Relaxed structures: R-3 CaPtF6(01-12) on F-43m CdTe(110)

4 cells of CaPtF6(01-12) on 4 of CdTe(110), with [20-2-1] along [1-1-2]; the film is strained by +4.7% and −1.7% in the plane and +0.1% along its normal. The learned potential PET-MAD placed the film on the substrate, for up to three pairs of terminations. DFT then relaxed up to 6 Å on each side of the interface, with the rest of the substrate held and the rest of the film rigid, and the same atoms of each slab alone.

The interface (20 Ca, 40 Cd, 120 F, 20 Pt and 40 Te atoms), relaxed in r2SCAN+rVV10:
240
Lattice="4.6152 6.5269 0 -13.8457 6.5269 0 0 0 56" pbc="T T F"
Te -9.233 5.041 7.312
Te -4.618 5.041 7.312
Te -0.002 5.041 7.312
Te -9.233 11.568 7.312
Cd -6.927 3.733 8.118
Cd -2.311 3.733 8.118
Cd 2.304 3.733 8.118
Cd -6.927 10.26 8.118
Cd -9.232 6.459 9.732
Cd -4.616 6.459 9.732
Cd -0.001 6.459 9.732
Cd -9.232 12.986 9.732
Te -2.31 1.579 9.86
Te -11.541 8.105 9.86
Te -6.926 8.105 9.86
Te -2.31 8.105 9.86
Cd -6.923 3.263 12.122
Cd -2.308 3.264 12.122
Cd 2.308 3.264 12.122
Te -9.23 4.895 12.122
Te -4.615 4.895 12.122
Te 0 4.895 12.122
Cd -6.923 9.79 12.122
Te -9.23 11.422 12.122
Cd 0 0 14.43
Te -2.308 1.632 14.43
Cd -9.23 6.527 14.43
Cd -4.615 6.527 14.43
Cd 0 6.527 14.43
Te -11.538 8.159 14.43
Te -6.923 8.159 14.43
Te -2.308 8.159 14.43
Cd -6.923 3.264 16.738
Cd -2.308 3.264 16.738
Cd 2.308 3.264 16.738
Te -9.23 4.895 16.738
Te -4.615 4.895 16.738
Te 0 4.895 16.738
Cd -6.923 9.79 16.738
Te -9.23 11.422 16.738
Cd 0 0 19.045
Te -2.308 1.632 19.045
Cd -9.23 6.527 19.045
Cd -4.615 6.527 19.045
Cd 0 6.527 19.045
Te -11.538 8.159 19.045
Te -6.923 8.159 19.045
Te -2.308 8.159 19.045
Cd -6.923 3.263 21.353
Cd -2.308 3.264 21.353
Cd 2.308 3.263 21.353
Te -9.23 4.895 21.353
Te -4.615 4.895 21.353
Te 0 4.895 21.353
Cd -6.923 9.79 21.353
Te -9.23 11.422 21.353
Cd 0 0 23.66
Te -2.308 1.632 23.66
Cd -9.23 6.527 23.66
Cd -4.615 6.527 23.66
Cd 0 6.527 23.66
Te -11.538 8.159 23.66
Te -6.923 8.159 23.66
Te -2.308 8.159 23.66
Cd 2.21 3.265 25.947
Cd -2.284 3.367 25.915
Te -9.281 4.689 25.863
Te -4.641 4.896 25.949
Te -9.233 11.269 25.87
Te 0.027 5.024 26.025
Cd -2.274 9.703 26.061
Cd -6.943 9.562 26.158
Cd -0.14 0.453 27.435
Cd -9.403 6.709 27.734
Cd 0.198 6.999 28.033
Cd -4.579 6.692 28.114
Te -11.662 8.209 28.211
Te -2.16 2.051 28.382
Te -7.057 7.975 28.489
Te -2.264 8.255 28.475
F -4.176 4.826 29.627
F -5.066 9.957 29.714
F 1.562 5.582 29.9
F -9.946 7.346 30.564
F 0.389 7.697 31.048
F 1.72 2.917 31.114
F -8.352 5.104 31.19
F -2.6 6.408 31.18
F -6.63 11.54 31.191
F -5.402 6.506 31.27
F -1.292 0.848 31.359
Pt -4.033 5.157 31.526
Ca -0.512 3.069 31.596
Pt -5.14 10.345 31.578
Pt 1.654 6.355 31.665
Ca -1.67 8.37 31.715
F -9.251 9.482 31.71
F -2.639 3.799 31.769
Ca -7.609 7.113 31.753
F -5.449 3.882 31.894
F 0.101 5.25 32.036
Pt -10.793 8.327 32.013
F -6.512 9.037 31.991
F -3.732 9.086 32.005
Ca -8.702 11.723 32.02
F 2.924 5.041 32.304
F -12.355 7.193 32.302
F -9.565 7.247 33.056
F -3.902 5.586 33.424
F 1.714 7.189 33.434
F -5.154 10.779 33.502
F -0.166 2.544 33.745
F -6.986 5.945 33.695
F -1.198 7.445 33.737
F -11.312 9.229 33.657
F -8.078 10.614 33.806
F -9.397 12.703 34.711
F -1.331 4.622 34.842
F -2.456 9.503 34.785
F -4.287 2.93 34.929
F -8.141 8.024 34.94
F 1.417 4.637 34.965
F -11.23 6.198 34.955
F -5.426 7.847 34.953
Pt 0.019 3.396 35.491
Ca -3.45 5.028 35.502
Pt -6.88 6.674 35.493
Ca 2.333 6.664 35.501
Ca -10.34 8.255 35.466
Pt -1.119 8.28 35.486
Ca -4.579 9.941 35.463
Pt -8.041 11.53 35.503
F -1.405 2.189 36.043
F -8.327 5.453 36.043
F -2.558 7.085 36.043
F -9.481 10.348 36.043
F 1.367 2.162 36.177
F -5.556 5.426 36.177
F 0.213 7.057 36.177
F -6.71 10.321 36.177
F 0.144 4.275 37.212
F -6.779 7.539 37.212
F -1.01 9.17 37.212
F -7.933 12.434 37.212
F -2.864 4.319 37.539
F 2.905 5.951 37.539
F -9.786 7.582 37.539
F -4.017 9.214 37.539
F -2.94 1.534 38.574
F -9.863 4.798 38.574
F -4.093 6.43 38.574
F -11.016 9.693 38.574
F -0.166 1.512 38.707
F -7.089 4.775 38.707
F -1.32 6.407 38.707
F -8.243 9.67 38.707
Ca 0.699 3.578 39.27
Pt -2.761 5.207 39.269
Ca -6.224 6.842 39.27
Pt 3.008 6.839 39.269
Pt -9.684 8.471 39.269
Ca -0.455 8.473 39.27
Pt -3.914 10.103 39.269
Ca -7.378 11.737 39.27
F -4.201 4.009 39.83
F 1.568 5.641 39.83
F -11.123 7.273 39.83
F -5.354 8.905 39.83
F -1.429 3.982 39.963
F -8.352 7.246 39.963
F -2.583 8.877 39.963
F -9.506 12.141 39.963
F -1.498 1.2 40.999
F -8.421 4.463 40.999
F -2.652 6.095 40.999
F -9.575 9.358 40.999
F 1.263 2.875 41.326
F -5.66 6.139 41.326
F 0.109 7.771 41.326
F -6.813 11.034 41.326
F -5.736 3.354 42.361
F 0.033 4.986 42.361
F -12.659 6.618 42.361
F -6.889 8.249 42.361
F -2.963 3.332 42.494
F 2.806 4.963 42.494
F -9.886 6.595 42.494
F -4.116 8.227 42.494
Ca -0.943 0.503 43.057
Pt -4.403 2.132 43.056
Ca -7.866 3.766 43.057
Pt 1.366 3.764 43.056
Pt -11.326 5.396 43.056
Ca -2.097 5.398 43.057
Pt -5.557 7.027 43.056
Ca -9.02 8.662 43.057
F -0.074 2.575 43.615
F -6.997 5.839 43.615
F -1.228 7.471 43.615
F -8.15 10.734 43.615
F -4.212 5.807 43.751
F 1.557 7.438 43.751
F -11.135 9.07 43.751
F -5.366 10.702 43.751
F -4.34 3.038 44.776
F 1.429 4.67 44.776
F -11.263 6.302 44.776
F -5.494 7.933 44.776
F -1.496 4.727 45.119
F 4.273 6.359 45.119
F -8.418 7.99 45.119
F -2.649 9.622 45.119
F -1.752 1.864 46.268
F -8.675 5.128 46.268
F -2.906 6.759 46.268
F -9.829 10.023 46.268
F 1.076 1.856 46.46
F -5.847 5.119 46.46
F -0.078 6.751 46.46
F -7.001 10.015 46.46
Ca -3.88 2.318 46.787
Ca 1.889 3.949 46.787
Ca -10.803 5.581 46.787
Ca -5.034 7.213 46.787
Pt -0.386 0.65 46.919
Pt -7.309 3.914 46.919
Pt -1.54 5.545 46.919
Pt -8.462 8.809 46.919
F -2.997 4.333 47.384
F 2.772 5.964 47.384
F -9.92 7.596 47.384
F -4.151 9.228 47.384
F -0.168 4.327 47.56
F -7.091 7.591 47.56
F -1.322 9.223 47.56
F -8.245 12.486 47.56
F -0.469 1.457 48.639
F -7.392 4.721 48.639
F -1.623 6.353 48.639
F -8.545 9.616 48.639

The strained slab of R-3 CaPtF6(01-12) alone (20 Ca, 120 F and 20 Pt atoms), relaxed in r2SCAN+rVV10:
160
Lattice="4.6152 6.5269 0 -13.8457 6.5269 0 0 0 32" pbc="T T F"
F -3.832 3.872 6.659
F 1.935 5.502 6.658
F -10.751 7.132 6.66
F -4.979 8.765 6.662
F 1.622 2.628 7.732
F -5.304 5.893 7.735
F 0.465 7.522 7.735
F -6.454 10.788 7.732
F -1.316 1.001 7.908
F -8.234 4.263 7.915
F -2.469 5.899 7.91
F -9.388 9.156 7.912
Pt -3.925 4.683 8.376
Pt 1.843 6.313 8.374
Pt -10.848 7.944 8.376
Pt -5.079 9.578 8.377
Ca -0.44 3.019 8.48
Ca -7.364 6.286 8.482
Ca -1.596 7.918 8.482
Ca -8.515 11.178 8.48
F -5.383 3.467 8.831
F 0.386 5.096 8.83
F -12.309 6.73 8.828
F -6.539 8.364 8.829
F -2.554 3.471 9.031
F 3.215 5.101 9.028
F -9.48 6.73 9.034
F -3.711 8.365 9.038
F -3.979 5.51 10.172
F 1.791 7.139 10.171
F -10.904 8.771 10.172
F -5.137 10.405 10.173
F 0.015 2.275 10.507
F -6.908 5.538 10.507
F -1.138 7.17 10.507
F -8.062 10.433 10.507
F -1.254 4.387 11.553
F -8.177 7.651 11.553
F -2.408 9.283 11.553
F -9.331 12.546 11.553
F -4.242 2.718 11.687
F 1.527 4.349 11.687
F -11.166 5.982 11.687
F -5.397 7.613 11.687
Pt 0.086 3.161 12.233
Ca -3.388 4.808 12.199
Pt -6.837 6.424 12.233
Ca 2.381 6.44 12.199
Ca -10.311 8.072 12.199
Pt -1.067 8.056 12.233
Ca -4.542 9.703 12.199
Pt -7.99 11.319 12.233
F -1.352 1.964 12.779
F -8.275 5.227 12.779
F -2.506 6.859 12.779
F -9.429 10.122 12.779
F -5.504 5.2 12.912
F 0.265 6.832 12.912
F -12.427 8.463 12.912
F -6.658 10.095 12.912
F 0.196 4.049 13.948
F -6.727 7.313 13.948
F -0.958 8.945 13.948
F -7.88 12.208 13.948
F -2.811 4.093 14.275
F 2.958 5.725 14.275
F -9.734 7.357 14.275
F -3.965 8.988 14.275
F -4.041 6.204 15.31
F 1.728 7.836 15.31
F -10.964 9.467 15.31
F -5.195 11.099 15.31
F -0.114 1.286 15.442
F -7.037 4.549 15.442
F -1.268 6.181 15.442
F -8.191 9.445 15.442
Ca 0.751 3.353 16.006
Pt -2.708 4.982 16.005
Ca -6.171 6.616 16.006
Pt 3.061 6.614 16.005
Pt -9.631 8.245 16.005
Ca -0.402 8.248 16.006
Pt -3.862 9.877 16.005
Ca -7.325 11.511 16.006
F -4.148 3.784 16.566
F 1.621 5.415 16.566
F -11.071 7.047 16.566
F -5.302 8.679 16.566
F -1.377 3.756 16.699
F -8.3 7.02 16.699
F -2.531 8.652 16.699
F -9.454 11.915 16.699
F -1.446 0.974 17.734
F -8.369 4.238 17.734
F -2.6 5.869 17.734
F -9.523 9.133 17.734
F 1.315 2.65 18.061
F -5.607 5.913 18.061
F 0.162 7.545 18.061
F -6.761 10.808 18.061
F -5.683 3.129 19.096
F 0.086 4.76 19.096
F -12.606 6.392 19.096
F -6.837 8.024 19.096
F -2.91 3.106 19.229
F 2.859 4.738 19.229
F -9.833 6.369 19.229
F -4.064 8.001 19.229
Pt 1.418 3.538 19.791
Ca -2.045 5.173 19.792
Pt -5.504 6.802 19.791
Ca 3.724 6.804 19.792
Ca -8.968 8.436 19.792
Pt 0.265 8.433 19.791
Ca -3.199 10.068 19.792
Pt -6.658 11.697 19.791
F -0.022 2.35 20.351
F -6.944 5.613 20.351
F -1.175 7.245 20.351
F -8.098 10.508 20.351
F -4.16 5.581 20.486
F 1.609 7.213 20.486
F -11.083 8.844 20.486
F -5.314 10.476 20.486
F -4.287 2.812 21.511
F 1.482 4.444 21.511
F -11.21 6.076 21.511
F -5.441 7.708 21.511
F -1.443 4.501 21.854
F 4.326 6.133 21.854
F -8.366 7.765 21.854
F -2.597 9.396 21.854
F -1.7 1.639 23.004
F -8.623 4.902 23.004
F -2.854 6.534 23.004
F -9.777 9.797 23.004
F 1.128 1.63 23.195
F -5.795 4.894 23.195
F -0.026 6.525 23.195
F -6.949 9.789 23.195
Ca -3.828 2.092 23.522
Ca 1.941 3.724 23.522
Ca -10.751 5.355 23.522
Ca -4.982 6.987 23.522
Pt -0.333 0.424 23.654
Pt -7.256 3.688 23.654
Pt -1.487 5.32 23.654
Pt -8.41 8.583 23.654
F -2.945 4.107 24.119
F 2.824 5.739 24.119
F -9.868 7.37 24.119
F -4.099 9.002 24.119
F -0.116 4.102 24.295
F -7.039 7.365 24.295
F -1.27 8.997 24.295
F -8.193 12.26 24.295
F -0.417 1.232 25.374
F -7.339 4.495 25.374
F -1.57 6.127 25.374
F -8.493 9.39 25.374
